Relaxed structures: Fm-3m ScSb(100) on Pnma IrGe(001)

6 cells of ScSb(100) on 5 of IrGe(001), with [01-3] along [120]; the film is strained by −0.2% and −4.4% in the plane and +1.0% along its normal. The learned potential PET-MAD placed the film on the substrate, for up to three pairs of terminations. DFT then relaxed up to 6 Å on each side of the interface, with the rest of the substrate held and the rest of the film rigid, and the same atoms of each slab alone.

The interface (40 Ge, 40 Ir, 24 Sb and 24 Sc atoms), relaxed in r2SCAN+rVV10:
128
Lattice="-7.1016 5.5598 0 -3.5508 -11.1195 0 0 0 35.84" pbc="T T F"
Ge -9.763 -3.895 6.701
Ge -6.212 -3.895 6.701
Ge -2.662 -3.895 6.701
Ge -6.212 1.665 6.701
Ge -2.662 1.665 6.701
Ir -7.991 -5.538 7.406
Ir -4.441 -5.538 7.406
Ir -7.991 0.021 7.406
Ir -4.441 0.021 7.406
Ir -0.89 0.022 7.406
Ir -4.438 -8.296 7.843
Ir -7.989 -2.737 7.843
Ir -4.438 -2.736 7.843
Ir -0.887 -2.736 7.843
Ir -4.438 2.823 7.843
Ge -6.214 -6.641 8.668
Ge -2.663 -6.641 8.668
Ge -6.214 -1.081 8.668
Ge -2.663 -1.081 8.668
Ge -6.214 4.479 8.668
Ge -4.439 -10.025 9.641
Ge -7.99 -4.465 9.641
Ge -4.439 -4.465 9.641
Ge -7.99 1.095 9.641
Ge -4.439 1.095 9.641
Ir -6.216 -8.337 10.452
Ir -2.665 -8.337 10.452
Ir -6.216 -2.777 10.452
Ir -2.665 -2.777 10.452
Ir -6.216 2.783 10.452
Ir -9.765 -5.554 10.97
Ir -6.215 -5.554 10.97
Ir -2.664 -5.554 10.97
Ir -6.215 0.006 10.97
Ir -2.664 0.006 10.97
Ge -7.989 -7.277 11.802
Ge -4.439 -7.277 11.802
Ge -7.989 -1.718 11.802
Ge -4.439 -1.718 11.802
Ge -0.888 -1.718 11.802
Ge -9.765 -3.842 12.774
Ge -6.214 -3.842 12.774
Ge -2.663 -3.842 12.774
Ge -6.214 1.718 12.774
Ge -2.663 1.718 12.774
Ir -4.482 -5.567 13.627
Ir -7.986 0.014 13.639
Ir -4.434 0.008 13.574
Ir -0.842 0.008 13.604
Ir -7.988 -5.597 13.676
Ir -4.471 -8.351 14.127
Ir -7.996 -2.816 14.059
Ir -4.442 -2.756 14.069
Ir -7.98 2.762 14.116
Ir -4.45 2.769 14.133
Ge -2.663 -6.741 14.774
Ge -6.205 -1.075 14.889
Ge -2.632 -1.016 14.896
Ge -6.211 -6.696 15.036
Ge -6.258 4.42 14.961
Ge -8.003 -4.621 15.92
Ge -4.632 -4.34 15.859
Ge -4.435 1.05 15.871
Ge -4.503 -9.916 15.988
Ge -7.837 1.051 15.992
Ir -2.628 -2.859 16.496
Ir -9.569 -2.843 16.638
Ir -6.491 -2.804 16.576
Ir -6.132 2.76 16.833
Ir -6.403 -8.356 16.932
Ir -2.826 -5.52 17.017
Ir -2.69 -0.042 17.308
Ir -10.058 -5.545 17.447
Ir -6.002 -5.546 17.484
Ir -5.915 0 17.485
Ge -4.496 -2.064 17.736
Ge -7.993 -1.233 17.682
Ge -4.322 -7.423 17.832
Ge -8.039 -6.835 17.853
Ge -1.008 -1.815 17.896
Sc -8.118 -3.857 18.808
Sc -6.114 2.127 19.52
Sc -2.736 -5.22 19.632
Sb -3.354 1.317 19.576
Sb -5.419 -4.164 19.88
Sc -0.778 0.298 20.021
Sc -6.046 -7.064 20.115
Sb -7.077 -0.632 20.097
Sb -3.319 -8.089 20.288
Sb -8.839 -6.262 20.333
Sc -4.284 -1.372 20.298
Sb -1.66 -2.595 20.352
Sc -5.314 -4.262 23.018
Sb -6.142 2.22 23.048
Sb -6.187 -7.033 23.077
Sb -2.635 -5.146 23.056
Sb -7.966 -3.301 23.091
Sb -4.405 -1.475 23.148
Sc -7.089 -0.536 23.113
Sb -0.847 0.398 23.072
Sc -3.507 1.313 23.07
Sc -3.514 -7.916 23.161
Sc -8.837 -6.083 23.197
Sc -1.699 -2.389 23.174
Sb -3.516 -7.952 26.019
Sb -8.843 -6.098 26.019
Sb -5.292 -4.245 26.019
Sb -1.741 -2.392 26.019
Sb -7.067 -0.539 26.019
Sb -3.516 1.315 26.019
Sc -6.179 -7.025 26.12
Sc -2.628 -5.172 26.12
Sc -7.954 -3.319 26.12
Sc -4.403 -1.466 26.12
Sc -0.853 0.388 26.12
Sc -6.179 2.241 26.12
Sc -3.517 -7.946 28.861
Sc -8.843 -6.093 28.861
Sc -5.292 -4.24 28.861
Sc -1.741 -2.387 28.861
Sc -7.067 -0.533 28.861
Sc -3.517 1.32 28.861
Sb -6.178 -7.022 29.212
Sb -2.628 -5.169 29.212
Sb -7.954 -3.316 29.212
Sb -4.403 -1.463 29.212
Sb -0.852 0.391 29.212
Sb -6.178 2.244 29.212

The strained slab of Fm-3m ScSb(100) alone (24 Sb and 24 Sc atoms), relaxed in r2SCAN+rVV10:
48
Lattice="-7.1016 5.5598 0 -3.5508 -11.1195 0 0 0 22.4" pbc="T T F"
Sb -3.533 -7.941 6.623
Sb -8.859 -6.087 6.623
Sb -5.308 -4.234 6.623
Sb -1.757 -2.381 6.623
Sb -7.084 -0.528 6.623
Sb -3.533 1.326 6.623
Sc -6.196 -7.014 6.927
Sc -2.645 -5.161 6.927
Sc -7.971 -3.307 6.927
Sc -4.421 -1.454 6.927
Sc -0.87 0.399 6.927
Sc -6.196 2.252 6.927
Sc -3.534 -7.943 9.651
Sc -8.86 -6.09 9.651
Sc -5.31 -4.237 9.651
Sc -1.759 -2.383 9.651
Sc -7.085 -0.53 9.651
Sc -3.534 1.323 9.651
Sb -6.197 -7.016 9.792
Sb -2.647 -5.163 9.792
Sb -7.973 -3.31 9.792
Sb -4.422 -1.457 9.792
Sb -0.871 0.397 9.792
Sb -6.197 2.25 9.792
Sb -3.536 -7.947 12.633
Sb -8.862 -6.094 12.633
Sb -5.312 -4.24 12.633
Sb -1.761 -2.387 12.633
Sb -7.087 -0.534 12.633
Sb -3.536 1.319 12.633
Sc -6.199 -7.02 12.734
Sc -2.648 -5.167 12.734
Sc -7.974 -3.314 12.734
Sc -4.423 -1.461 12.734
Sc -0.872 0.393 12.734
Sc -6.199 2.246 12.734
Sc -3.537 -7.942 15.475
Sc -8.863 -6.088 15.475
Sc -5.312 -4.235 15.475
Sc -1.761 -2.382 15.475
Sc -7.087 -0.529 15.475
Sc -3.537 1.325 15.475
Sb -6.198 -7.017 15.826
Sb -2.648 -5.164 15.826
Sb -7.974 -3.311 15.826
Sb -4.423 -1.458 15.826
Sb -0.872 0.396 15.826
Sb -6.198 2.249 15.826
